Relaxed structures: Pbcn W2C(010) on Pm-3m TbMg(111)

2 cells of W2C(010) on 2 of TbMg(111), with [001] along [10-1]; the film is strained by +3.1% and −1.4% in the plane and −0.6% along its normal. The learned potential PET-MAD placed the film on the substrate, for up to three pairs of terminations. DFT then relaxed up to 6 Å on each side of the interface, with the rest of the substrate held and the rest of the film rigid, and the same atoms of each slab alone.

The interface (16 C, 12 Mg, 12 Tb and 32 W atoms), relaxed in r2SCAN+rVV10:
72
Lattice="5.3577 0 0 0 9.2799 0 0 0 38.4" pbc="T T F"
Mg 0 3.088 7.118
Mg 2.679 7.729 7.118
Tb 2.679 1.54 8.159
Tb 0 6.18 8.159
Mg 2.679 4.634 8.928
Mg 0 9.274 8.928
Tb 5.356 3.09 10.166
Tb 2.677 7.73 10.166
Mg 2.682 1.546 11.339
Mg 0.003 6.186 11.339
Tb 0 0 12.357
Tb 2.679 4.64 12.357
Mg 0 3.093 13.45
Mg 2.679 7.733 13.45
Tb 2.699 1.631 14.561
Tb 5.35 6.132 14.753
Mg 0.061 9.228 15.487
Mg 2.646 4.624 15.789
Mg 2.764 8.223 16.424
Tb 5.32 2.839 16.553
Tb 2.67 1.771 18.687
Tb 0.184 8.683 18.745
Tb 2.778 6.127 18.8
Mg 0.172 4.244 19.183
C 1.466 0.604 20.494
C 1.483 5.258 20.629
W 5.131 1.82 20.778
W 3.142 8.653 20.792
W 3.164 4.01 20.898
W 5.166 6.477 20.884
C 4.139 0.604 22.095
W 2.353 1.801 22.104
W 0.573 8.7 22.114
W 0.569 4.032 22.167
C 4.16 5.256 22.176
W 2.394 6.471 22.163
W 5.034 1.714 23.712
C 1.468 2.905 23.696
C 1.466 7.589 23.691
W 3.25 8.789 23.722
W 3.228 4.146 23.757
W 5.067 6.355 23.76
W 2.37 1.724 25.173
C 4.144 2.92 25.18
W 0.563 4.122 25.182
W 2.37 6.381 25.188
C 4.145 7.581 25.179
W 0.565 8.773 25.177
C 1.464 0.609 26.729
W 5.05 1.808 26.742
W 3.238 4.053 26.738
C 1.464 5.249 26.729
W 5.05 6.449 26.742
W 3.238 8.693 26.738
C 4.145 0.608 28.207
W 2.352 1.811 28.192
W 0.578 4.047 28.191
C 4.145 5.248 28.207
W 2.352 6.451 28.192
W 0.578 8.687 28.191
W 5.076 1.667 29.796
C 1.467 2.931 29.771
W 3.219 4.189 29.793
W 5.076 6.306 29.796
C 1.467 7.571 29.771
W 3.219 8.829 29.793
W 2.544 1.712 30.999
W 0.394 4.144 31.003
W 2.544 6.352 30.999
W 0.394 8.784 31.003
C 4.145 2.93 31.322
C 4.145 7.57 31.322

The slab of Pm-3m TbMg(111) alone (12 Mg and 12 Tb atoms), relaxed in r2SCAN+rVV10:
24
Lattice="5.3577 0 0 0 9.2799 0 0 0 25.6" pbc="T T F"
Mg 0 3.088 6.953
Mg 2.679 7.729 6.953
Tb 2.679 1.54 7.993
Tb 0 6.18 7.993
Mg 2.679 4.634 8.763
Mg 0 9.274 8.763
Tb 5.356 3.09 10.001
Tb 2.677 7.73 10.001
Mg 2.682 1.546 11.173
Mg 0.003 6.186 11.173
Tb 0 0 12.191
Tb 2.679 4.64 12.191
Mg 0 3.093 13.285
Mg 2.679 7.733 13.285
Tb 2.679 1.552 14.392
Tb 0 6.192 14.392
Mg 2.679 4.636 15.443
Mg 0 9.276 15.443
Tb 0 3.091 16.595
Tb 2.679 7.731 16.595
Mg 2.681 1.557 17.64
Mg 0.002 6.197 17.64
Tb 2.68 4.632 18.619
Tb 0.001 9.272 18.619

The strained slab of Pbcn W2C(010) alone (16 C and 32 W atoms), relaxed in r2SCAN+rVV10:
48
Lattice="5.3577 0 0 0 9.2799 0 0 0 24" pbc="T T F"
C 1.474 0.63 6.644
C 1.474 5.269 6.645
W 5.223 1.864 6.958
W 3.083 4.035 6.958
W 5.223 6.504 6.958
W 3.083 8.675 6.958
C 4.153 0.629 8.146
C 4.153 5.269 8.146
W 2.388 1.879 8.153
W 0.56 4.02 8.152
W 2.388 6.519 8.153
W 0.56 8.66 8.152
C 1.474 2.95 9.723
C 1.474 7.59 9.723
W 5.017 1.717 9.768
W 3.289 4.182 9.768
W 5.017 6.357 9.768
W 3.289 8.822 9.768
W 2.365 1.758 11.22
C 4.153 2.949 11.221
W 0.584 4.141 11.219
W 2.364 6.398 11.22
C 4.153 7.589 11.221
W 0.584 8.781 11.219
C 1.473 0.629 12.764
W 5.059 1.828 12.777
W 3.247 4.073 12.773
C 1.473 5.269 12.764
W 5.059 6.468 12.777
W 3.247 8.713 12.773
C 4.154 0.628 14.243
W 2.361 1.831 14.228
W 0.587 4.066 14.227
C 4.154 5.268 14.243
W 2.361 6.471 14.228
W 0.587 8.707 14.227
W 5.085 1.686 15.831
C 1.476 2.95 15.807
W 3.228 4.208 15.828
W 5.085 6.326 15.831
C 1.476 7.59 15.807
W 3.228 8.848 15.828
W 2.553 1.732 17.035
W 0.403 4.164 17.038
W 2.553 6.372 17.035
W 0.403 8.804 17.038
C 4.154 2.95 17.358
C 4.154 7.59 17.358

The interface (16 C, 12 Mg, 12 Tb and 32 W atoms), relaxed in r2SCAN+rVV10:
72
Lattice="5.3577 0 0 0 9.2799 0 0 0 38.4" pbc="T T F"
Mg 0 3.088 7.135
Mg 2.679 7.729 7.135
Tb 2.679 1.54 8.175
Tb 0 6.18 8.175
Mg 2.679 4.634 8.945
Mg 0 9.274 8.945
Tb 5.356 3.09 10.182
Tb 2.677 7.73 10.182
Mg 2.682 1.546 11.355
Mg 0.003 6.186 11.355
Tb 0 0 12.373
Tb 2.679 4.64 12.373
Mg 0 3.093 13.467
Mg 2.679 7.733 13.467
Tb 2.717 1.615 14.63
Tb 5.341 6.183 14.661
Mg 0.109 0.04 15.598
Mg 2.629 4.71 15.722
Mg 2.908 8.005 16.341
Tb 5.273 3.024 16.633
Tb 2.994 1.411 18.681
Tb 0.621 8.361 18.73
Tb 3.289 5.9 18.754
Mg 0.919 3.987 19.301
C 1.949 7.188 20.485
C 1.961 2.561 20.563
W 0.185 1.517 20.694
W 3.718 8.242 20.745
W 3.734 3.611 20.765
W 0.149 6.203 20.831
C 4.636 0.261 22.142
W 2.835 6.042 22.143
W 1.061 8.376 22.13
W 2.863 1.423 22.169
W 1.048 3.687 22.215
C 4.631 4.876 22.2
C 1.955 0.251 23.663
W 0.189 1.434 23.669
W 3.708 3.7 23.679
C 1.951 4.899 23.68
W 0.191 6.073 23.689
W 3.72 8.352 23.662
W 2.867 1.379 25.2
C 4.632 2.565 25.217
W 1.033 3.755 25.204
W 2.869 6.033 25.194
C 4.629 7.22 25.215
W 1.044 8.391 25.184
W 0.187 1.376 26.696
C 1.952 2.571 26.677
W 3.717 3.767 26.693
W 0.187 6.016 26.696
C 1.952 7.211 26.677
W 3.717 8.407 26.693
C 4.63 0.25 28.208
W 2.861 1.438 28.209
W 1.044 3.702 28.206
C 4.63 4.89 28.208
W 2.861 6.078 28.209
W 1.044 8.342 28.206
C 1.952 0.249 29.731
W 0.197 1.412 29.719
W 3.711 3.727 29.721
C 1.952 4.889 29.731
W 0.197 6.052 29.719
W 3.711 8.367 29.721
W 2.895 1.609 31.055
W 1.013 3.531 31.054
W 2.895 6.249 31.055
W 1.013 8.171 31.054
C 4.632 2.568 31.333
C 4.632 7.208 31.333

The strained slab of Pbcn W2C(010) alone (16 C and 32 W atoms), relaxed in r2SCAN+rVV10:
48
Lattice="5.3577 0 0 0 9.2799 0 0 0 24" pbc="T T F"
C 1.953 2.593 6.591
C 1.953 7.233 6.591
W 0.174 1.679 6.829
W 3.732 3.507 6.829
W 0.174 6.319 6.828
W 3.732 8.147 6.829
C 4.632 0.273 8.151
C 4.632 4.913 8.151
W 2.91 1.491 8.267
W 0.997 3.695 8.267
W 2.91 6.131 8.267
W 0.997 8.335 8.267
C 1.953 0.274 9.712
W 0.193 1.463 9.713
W 3.713 3.724 9.714
C 1.953 4.914 9.712
W 0.193 6.103 9.713
W 3.713 8.364 9.714
W 2.865 1.407 11.25
W 1.041 3.78 11.249
W 2.865 6.047 11.25
W 1.041 8.42 11.249
C 4.632 2.593 11.266
C 4.632 7.233 11.266
W 0.188 1.398 12.747
C 1.953 2.593 12.728
W 3.718 3.789 12.744
W 0.188 6.038 12.747
C 1.953 7.233 12.728
W 3.718 8.429 12.744
C 4.631 0.272 14.259
W 2.862 1.461 14.261
W 1.045 3.725 14.257
C 4.631 4.912 14.259
W 2.862 6.101 14.261
W 1.045 8.365 14.257
C 1.953 0.271 15.782
W 0.198 1.434 15.77
W 3.712 3.749 15.773
C 1.953 4.911 15.782
W 0.198 6.074 15.77
W 3.712 8.389 15.773
W 2.896 1.631 17.106
W 1.014 3.553 17.106
W 2.896 6.271 17.106
W 1.014 8.193 17.106
C 4.633 2.591 17.384
C 4.633 7.231 17.384

The interface (16 C, 12 Mg, 12 Tb and 32 W atoms), relaxed in r2SCAN+rVV10:
72
Lattice="5.3577 0 0 0 9.2799 0 0 0 38.4" pbc="T T F"
Tb 2.675 4.634 7.309
Tb 5.354 9.274 7.309
Mg 5.357 3.09 8.294
Mg 2.678 7.73 8.294
Tb 2.679 1.542 9.32
Tb 0 6.181 9.32
Mg 2.679 4.638 10.477
Mg 0 9.278 10.477
Tb 5.354 3.091 11.572
Tb 2.675 7.731 11.572
Mg 2.679 1.547 12.653
Mg 0 6.187 12.653
Tb 0 0 13.747
Tb 2.679 4.64 13.747
Mg 0.145 3.163 14.802
Mg 2.51 7.76 14.854
Tb 3.112 1.547 15.837
Tb 4.946 6.239 15.973
Mg 1.833 4.299 16.88
Mg 0.857 9.101 16.95
Tb 4.212 3.834 18.62
Tb 3.77 8.628 18.626
Mg 1.549 1.817 18.885
Mg 1.405 6.41 18.864
C 2.852 2.869 20.409
C 2.729 7.491 20.387
W 1.183 4.076 20.639
W 4.421 6.282 20.639
W 1.069 8.726 20.627
W 4.511 1.629 20.7
W 1.907 1.645 21.943
C 0.09 7.501 21.937
C 0.147 2.89 21.954
W 3.72 4.095 21.963
W 1.864 6.306 21.954
W 3.669 8.704 21.959
C 2.792 0.544 23.508
C 2.79 5.194 23.513
W 1.005 8.61 23.535
W 4.574 1.769 23.558
W 1.031 3.97 23.555
W 4.561 6.408 23.55
C 0.115 0.545 24.992
W 1.893 1.744 24.991
W 3.696 3.993 24.994
C 0.113 5.191 24.991
W 1.886 6.39 24.996
W 3.697 8.627 24.991
C 2.793 2.868 26.542
C 2.793 7.508 26.542
W 4.567 1.672 26.551
W 1.021 4.067 26.555
W 4.567 6.312 26.551
W 1.021 8.707 26.555
W 1.907 1.665 28.005
C 0.116 2.867 28.021
W 3.68 4.07 28.006
W 1.907 6.305 28.005
C 0.116 7.507 28.021
W 3.68 8.71 28.006
C 2.796 0.549 29.585
W 4.548 1.808 29.606
W 1.047 3.925 29.61
C 2.796 5.189 29.585
W 4.548 6.447 29.606
W 1.047 8.565 29.61
W 1.723 1.763 30.817
W 3.873 3.971 30.813
W 1.723 6.403 30.817
W 3.873 8.611 30.813
C 0.115 0.549 31.136
C 0.115 5.189 31.136

The slab of Pm-3m TbMg(111) alone (12 Mg and 12 Tb atoms), relaxed in r2SCAN+rVV10:
24
Lattice="5.3577 0 0 0 9.2799 0 0 0 25.6" pbc="T T F"
Tb 2.675 4.634 6.959
Tb 5.354 9.274 6.959
Mg 5.357 3.09 7.945
Mg 2.678 7.73 7.945
Tb 2.679 1.542 8.97
Tb 0 6.181 8.97
Mg 2.679 4.638 10.127
Mg 0 9.278 10.127
Tb 5.354 3.091 11.223
Tb 2.675 7.731 11.223
Mg 2.679 1.547 12.303
Mg 0 6.187 12.303
Tb 0 0 13.397
Tb 2.679 4.64 13.397
Mg 0 3.094 14.414
Mg 2.679 7.734 14.414
Tb 2.679 1.553 15.578
Tb 0.001 6.193 15.578
Mg 0.001 0.014 16.834
Mg 2.68 4.654 16.834
Tb 0.001 3.101 17.554
Tb 2.68 7.741 17.554
Mg 2.681 1.554 18.676
Mg 0.002 6.194 18.676
